Relaxed point defects in AgLi3O2 (Ibam)

Each is one defect in a periodic cell, named by the atoms that it adds and removes. Nearby atoms may have rearranged, and its site needn't be the most stable one. Unless it was free, the lattice is the bulk crystal's, which may come from another functional.

One Ag vacancy (Ag15Li48O32), relaxed in r2SCAN:
95
Lattice="0 0 -10.5476 0 -9.6422 5.2738 -9.848 0 -15.8214" pbc="T T T"
O -8.896 -3.375 -21.095
Li -9.594 -7.323 -19.914
Li -7.52 -2.354 -19.805
O -8.957 -6.167 -18.465
Ag -7.407 -4.832 -18.461
O -8.236 -1.249 -18.436
Li -9.842 -4.764 -17.172
Li -9.702 -7.229 -17.099
Li -7.246 -7.192 -17.085
Li -7.534 -2.368 -17.104
Li -5.026 -2.415 -17.13
O -8.31 -8.206 -15.821
O -5.867 -6.195 -15.821
Ag -7.394 -4.774 -15.821
O -8.934 -3.376 -15.821
O -6.444 -1.419 -15.821
Li -7.246 -7.192 -14.558
Li -9.702 -7.229 -14.544
Li -9.842 -4.764 -14.471
Li -4.924 -4.821 -14.481
Li -7.534 -2.368 -14.538
Li -5.026 -2.415 -14.512
Li -7.391 -9.581 -14.444
Li -2.457 -0.062 -14.444
O -6.359 -8.182 -13.22
O -8.957 -6.167 -13.177
O -3.988 -6.142 -13.188
Ag -7.407 -4.832 -13.182
O -5.86 -3.5 -13.188
O -3.489 -1.46 -13.22
O -8.236 -1.249 -13.207
Ag -4.924 0 -13.185
Li -4.924 -4.821 -11.88
Li -7.493 -9.593 -11.783
Li -7.183 -7.23 -11.783
Li -4.788 -7.217 -11.848
Li -7.52 -2.354 -11.838
Li -5.06 -2.426 -11.848
Li -2.665 -2.412 -11.783
Li -2.355 -0.049 -11.783
Li -9.594 -7.323 -11.729
Ag -4.942 -9.638 -10.548
O -8.244 -8.202 -10.548
O -3.423 -8.228 -10.548
O -5.82 -6.188 -10.548
Ag -2.477 -4.853 -10.548
Ag -7.371 -4.789 -10.548
O -4.028 -3.454 -10.548
O -6.425 -1.414 -10.548
O -1.604 -1.441 -10.548
Ag -4.906 -0.005 -10.548
Li -0.254 -2.319 -9.367
Li -7.493 -9.593 -9.312
Li -2.328 -7.288 -9.257
Li -7.183 -7.23 -9.312
Li -2.665 -2.412 -9.312
Li -2.355 -0.049 -9.312
Li -4.788 -7.217 -9.248
Li -4.924 -4.821 -9.215
Li -5.06 -2.426 -9.248
Ag 0 0 -8.033
O -1.612 -8.393 -7.889
O -6.359 -8.182 -7.875
O -3.988 -6.142 -7.907
Ag -2.441 -4.81 -7.913
O -5.86 -3.5 -7.907
O -0.891 -3.476 -7.918
O -3.489 -1.46 -7.875
Ag -4.924 0 -7.911
Li -7.391 -9.581 -6.651
Li -2.457 -0.062 -6.651
Li -2.314 -7.274 -6.557
Li -4.822 -7.228 -6.583
Li -0.006 -4.879 -6.625
Li -4.924 -4.821 -6.614
Li -0.146 -2.413 -6.552
Li -2.602 -2.45 -6.537
O -3.404 -8.223 -5.274
O -0.914 -6.266 -5.274
Ag -2.454 -4.868 -5.274
O -3.981 -3.447 -5.274
O -1.538 -1.436 -5.274
Ag 0 0 -5.274
Li -2.314 -7.274 -3.991
Li -4.822 -7.228 -3.965
Li -2.602 -2.45 -4.011
Li -0.146 -2.413 -3.996
Li -0.006 -4.879 -3.923
O -1.612 -8.393 -2.659
Ag -2.441 -4.81 -2.634
O -0.891 -3.476 -2.63
Ag 0 0 -2.514
Li -2.328 -7.288 -1.291
Li -0.254 -2.319 -1.181
O -0.952 -6.267 0
